Relaxed structures from a DFT study of CH3CHCH adsorbed on Mo(110)

They can include metastable forms and reference structures, such as a clean host or a free molecule. Learned potentials proposed many of the starting structures, and made any amorphous part.

A slab (C3H5Mo64), relaxed in rev-vdW-DF2 with the first 32 atoms held:
72
Lattice="10.9074 0 0 -3.6358 10.2836 0 0 0 25" pbc="T T F"
Mo 0 0 6
Mo 2.727 0 6
Mo 5.454 0 6
Mo 8.181 0 6
Mo -0.909 2.571 6
Mo 1.818 2.571 6
Mo 4.545 2.571 6
Mo 7.272 2.571 6
Mo -1.818 5.142 6
Mo 0.909 5.142 6
Mo 3.636 5.142 6
Mo 6.363 5.142 6
Mo -2.727 7.713 6
Mo 0 7.713 6
Mo 2.727 7.713 6
Mo 5.454 7.713 6
Mo 0.909 1.285 8.226
Mo 3.636 1.285 8.226
Mo 6.363 1.285 8.226
Mo 9.089 1.285 8.226
Mo 0 3.856 8.226
Mo 2.727 3.856 8.226
Mo 5.454 3.856 8.226
Mo 8.181 3.856 8.226
Mo -0.909 6.427 8.226
Mo 1.818 6.427 8.226
Mo 4.545 6.427 8.226
Mo 7.272 6.427 8.226
Mo -1.818 8.998 8.226
Mo 0.909 8.998 8.226
Mo 3.636 8.998 8.226
Mo 6.363 8.998 8.226
Mo 4.562 2.593 10.441
Mo 8.163 7.692 10.443
Mo 2.728 0.003 10.472
Mo 5.448 0.008 10.474
Mo 8.181 0.001 10.454
Mo -0.91 2.573 10.451
Mo 1.827 2.568 10.474
Mo 7.272 2.572 10.463
Mo -1.814 5.141 10.467
Mo 0.912 5.14 10.452
Mo 3.637 5.143 10.462
Mo 6.357 5.14 10.461
Mo -0.009 7.714 10.481
Mo 2.728 7.712 10.453
Mo 5.45 7.713 10.46
Mo -3.63 10.277 10.479
Mo 6.376 1.281 12.601
Mo 9.086 1.291 12.605
Mo 5.44 3.845 12.594
Mo 0.005 3.853 12.605
Mo 2.718 3.867 12.6
Mo 8.186 3.856 12.592
Mo -0.866 6.392 12.611
Mo 1.818 6.425 12.596
Mo 4.559 6.429 12.605
Mo 7.26 6.468 12.605
Mo 3.634 9.006 12.595
Mo 6.319 9.029 12.602
Mo 0.875 1.304 12.652
Mo 3.64 1.289 12.657
Mo -1.839 8.987 12.697
Mo 0.935 8.984 12.657
H -2.166 7.299 13.735
C 2.145 0.431 14.163
C -0.327 9.889 14.18
H 1.727 0.731 15.142
H 1.188 8.798 15.331
C 0.289 9.424 15.486
H 4.232 0.008 16.092
H -0.436 8.818 16.055

A slab (C3H5Mo64), relaxed in rev-vdW-DF2 with the first 32 atoms held:
72
Lattice="10.9074 0 0 -3.6358 10.2836 0 0 0 25" pbc="T T F"
Mo 0 0 6
Mo 2.727 0 6
Mo 5.454 0 6
Mo 8.181 0 6
Mo -0.909 2.571 6
Mo 1.818 2.571 6
Mo 4.545 2.571 6
Mo 7.272 2.571 6
Mo -1.818 5.142 6
Mo 0.909 5.142 6
Mo 3.636 5.142 6
Mo 6.363 5.142 6
Mo -2.727 7.713 6
Mo 0 7.713 6
Mo 2.727 7.713 6
Mo 5.454 7.713 6
Mo 0.909 1.285 8.226
Mo 3.636 1.285 8.226
Mo 6.363 1.285 8.226
Mo 9.089 1.285 8.226
Mo 0 3.856 8.226
Mo 2.727 3.856 8.226
Mo 5.454 3.856 8.226
Mo 8.181 3.856 8.226
Mo -0.909 6.427 8.226
Mo 1.818 6.427 8.226
Mo 4.545 6.427 8.226
Mo 7.272 6.427 8.226
Mo -1.818 8.998 8.226
Mo 0.909 8.998 8.226
Mo 3.636 8.998 8.226
Mo 6.363 8.998 8.226
Mo 4.562 2.596 10.428
Mo 8.174 7.685 10.444
Mo 5.449 0.012 10.473
Mo -0.909 2.57 10.456
Mo 1.827 2.565 10.474
Mo 7.279 2.568 10.464
Mo -1.817 5.138 10.464
Mo 0.908 5.142 10.459
Mo 3.631 5.142 10.463
Mo 6.362 5.137 10.464
Mo -0.008 7.714 10.479
Mo 2.717 7.715 10.461
Mo 5.451 7.711 10.463
Mo -3.631 10.274 10.47
Mo -0.905 10.278 10.475
Mo 4.547 10.282 10.45
Mo 0.886 1.291 12.64
Mo 3.648 1.263 12.647
Mo 6.401 1.286 12.592
Mo 9.101 1.267 12.604
Mo 0.007 3.839 12.6
Mo 5.436 3.836 12.587
Mo 2.717 3.865 12.597
Mo 8.175 3.862 12.597
Mo -0.912 6.427 12.603
Mo 1.812 6.423 12.614
Mo 4.551 6.418 12.595
Mo 7.288 6.421 12.597
Mo -1.882 8.969 12.639
Mo 3.623 8.996 12.606
Mo 6.337 9.001 12.601
Mo 0.973 8.965 12.677
C 2.21 0.303 14.111
H 0.156 9.084 14.479
C -0.033 10.237 14.458
H 1.629 0.8 14.921
H 5.271 0.283 15.809
C 4.19 0.481 15.762
H 4.03 1.567 15.841
H 3.713 -0.001 16.633

A slab (C3H5Mo64), relaxed in rev-vdW-DF2 with the first 32 atoms held:
72
Lattice="10.9074 0 0 -3.6358 10.2836 0 0 0 25" pbc="T T F"
Mo 0 0 6
Mo 2.727 0 6
Mo 5.454 0 6
Mo 8.181 0 6
Mo -0.909 2.571 6
Mo 1.818 2.571 6
Mo 4.545 2.571 6
Mo 7.272 2.571 6
Mo -1.818 5.142 6
Mo 0.909 5.142 6
Mo 3.636 5.142 6
Mo 6.363 5.142 6
Mo -2.727 7.713 6
Mo 0 7.713 6
Mo 2.727 7.713 6
Mo 5.454 7.713 6
Mo 0.909 1.285 8.226
Mo 3.636 1.285 8.226
Mo 6.363 1.285 8.226
Mo 9.089 1.285 8.226
Mo 0 3.856 8.226
Mo 2.727 3.856 8.226
Mo 5.454 3.856 8.226
Mo 8.181 3.856 8.226
Mo -0.909 6.427 8.226
Mo 1.818 6.427 8.226
Mo 4.545 6.427 8.226
Mo 7.272 6.427 8.226
Mo -1.818 8.998 8.226
Mo 0.909 8.998 8.226
Mo 3.636 8.998 8.226
Mo 6.363 8.998 8.226
Mo 4.562 2.593 10.441
Mo 8.163 7.692 10.443
Mo 2.728 0.003 10.472
Mo 5.448 0.008 10.474
Mo 8.181 0.001 10.454
Mo -0.91 2.572 10.451
Mo 1.826 2.568 10.474
Mo 7.271 2.572 10.463
Mo -1.814 5.141 10.467
Mo 0.912 5.139 10.452
Mo 3.637 5.142 10.462
Mo 6.357 5.14 10.461
Mo -0.009 7.714 10.481
Mo 2.728 7.711 10.453
Mo 5.45 7.713 10.46
Mo -3.63 10.277 10.478
Mo 6.375 1.281 12.601
Mo 9.085 1.291 12.604
Mo 5.44 3.845 12.594
Mo 0.005 3.852 12.605
Mo 2.718 3.866 12.599
Mo 8.186 3.856 12.592
Mo -0.866 6.391 12.611
Mo 1.818 6.425 12.595
Mo 4.559 6.429 12.605
Mo 7.26 6.468 12.605
Mo 3.633 9.005 12.596
Mo 6.319 9.029 12.602
Mo 0.875 1.304 12.652
Mo 3.639 1.288 12.657
Mo -1.84 8.986 12.697
Mo 0.934 8.984 12.657
H -2.166 7.299 13.735
C 2.144 0.431 14.163
C -0.328 9.887 14.18
H 1.726 0.73 15.142
H 1.181 8.79 15.332
C 0.285 9.42 15.487
H 4.232 0.003 16.092
H -0.443 8.819 16.056

A slab (C3H5Mo64), relaxed in rev-vdW-DF2 with the first 32 atoms held:
72
Lattice="10.9074 0 0 -3.6358 10.2836 0 0 0 25" pbc="T T F"
Mo 0 0 6
Mo 2.727 0 6
Mo 5.454 0 6
Mo 8.181 0 6
Mo -0.909 2.571 6
Mo 1.818 2.571 6
Mo 4.545 2.571 6
Mo 7.272 2.571 6
Mo -1.818 5.142 6
Mo 0.909 5.142 6
Mo 3.636 5.142 6
Mo 6.363 5.142 6
Mo -2.727 7.713 6
Mo 0 7.713 6
Mo 2.727 7.713 6
Mo 5.454 7.713 6
Mo 0.909 1.285 8.226
Mo 3.636 1.285 8.226
Mo 6.363 1.285 8.226
Mo 9.089 1.285 8.226
Mo 0 3.856 8.226
Mo 2.727 3.856 8.226
Mo 5.454 3.856 8.226
Mo 8.181 3.856 8.226
Mo -0.909 6.427 8.226
Mo 1.818 6.427 8.226
Mo 4.545 6.427 8.226
Mo 7.272 6.427 8.226
Mo -1.818 8.998 8.226
Mo 0.909 8.998 8.226
Mo 3.636 8.998 8.226
Mo 6.363 8.998 8.226
Mo 7.274 2.575 10.446
Mo 9.981 2.582 10.447
Mo -1.817 5.15 10.448
Mo 6.379 5.155 10.442
Mo 4.541 10.281 10.448
Mo 7.264 10.27 10.445
Mo 2.72 0.001 10.493
Mo 1.826 2.576 10.494
Mo 4.551 2.576 10.451
Mo 0.911 5.137 10.479
Mo 3.634 5.138 10.477
Mo -2.72 7.71 10.454
Mo -0.002 7.713 10.473
Mo 2.727 7.703 10.456
Mo 5.448 7.705 10.468
Mo 1.83 10.277 10.459
Mo 6.385 1.247 12.602
Mo 9.081 1.289 12.608
Mo 0.745 1.356 12.637
Mo -0.101 3.916 12.601
Mo 5.508 3.86 12.58
Mo 8.173 3.864 12.616
Mo 1.817 6.387 12.611
Mo 4.505 6.409 12.597
Mo 7.304 6.448 12.578
Mo -0.919 6.479 12.62
Mo 0.995 8.95 12.606
Mo 3.64 8.979 12.619
Mo 6.348 9.004 12.577
Mo 3.758 1.231 12.694
Mo 2.674 3.759 12.717
Mo -1.761 9.091 12.674
H 4.234 3.001 13.671
C 2.17 0.487 14.103
C 2.196 1.923 14.158
H -1.485 10.217 15.059
H 2.326 3.794 15.299
C 2.239 2.699 15.456
H 1.309 2.539 16.025
H 3.101 2.391 16.071

A slab (C3H5Mo64), relaxed in rev-vdW-DF2 with the first 32 atoms held:
72
Lattice="10.9074 0 0 -3.6358 10.2836 0 0 0 25" pbc="T T F"
Mo 0 0 6
Mo 2.727 0 6
Mo 5.454 0 6
Mo 8.181 0 6
Mo -0.909 2.571 6
Mo 1.818 2.571 6
Mo 4.545 2.571 6
Mo 7.272 2.571 6
Mo -1.818 5.142 6
Mo 0.909 5.142 6
Mo 3.636 5.142 6
Mo 6.363 5.142 6
Mo -2.727 7.713 6
Mo 0 7.713 6
Mo 2.727 7.713 6
Mo 5.454 7.713 6
Mo 0.909 1.285 8.226
Mo 3.636 1.285 8.226
Mo 6.363 1.285 8.226
Mo 9.089 1.285 8.226
Mo 0 3.856 8.226
Mo 2.727 3.856 8.226
Mo 5.454 3.856 8.226
Mo 8.181 3.856 8.226
Mo -0.909 6.427 8.226
Mo 1.818 6.427 8.226
Mo 4.545 6.427 8.226
Mo 7.272 6.427 8.226
Mo -1.818 8.998 8.226
Mo 0.909 8.998 8.226
Mo 3.636 8.998 8.226
Mo 6.363 8.998 8.226
Mo 1.821 2.575 10.446
Mo 4.527 2.582 10.447
Mo 0.926 5.155 10.442
Mo 3.637 5.15 10.448
Mo -0.913 10.281 10.448
Mo 1.811 10.27 10.445
Mo 8.174 0.001 10.493
Mo -0.902 2.576 10.451
Mo 7.279 2.576 10.494
Mo 6.365 5.138 10.479
Mo 9.088 5.138 10.476
Mo -0.006 7.705 10.469
Mo 2.734 7.71 10.454
Mo 5.452 7.713 10.473
Mo 8.18 7.703 10.455
Mo -3.623 10.277 10.459
Mo 0.931 1.247 12.603
Mo 3.627 1.288 12.608
Mo 6.199 1.357 12.637
Mo 0.054 3.859 12.58
Mo 2.718 3.864 12.616
Mo 5.353 3.916 12.601
Mo -0.95 6.41 12.597
Mo 1.851 6.447 12.578
Mo 7.271 6.386 12.611
Mo 4.534 6.479 12.62
Mo 6.449 8.949 12.606
Mo -1.814 8.979 12.619
Mo 0.894 9.004 12.578
Mo 9.212 1.23 12.692
Mo 8.128 3.759 12.718
Mo 3.692 9.091 12.674
H 9.682 3.009 13.671
C 7.625 0.488 14.102
C 7.65 1.925 14.157
H 3.97 10.219 15.058
H 7.781 3.794 15.302
C 7.698 2.699 15.457
H 6.771 2.535 16.029
H 8.565 2.391 16.065
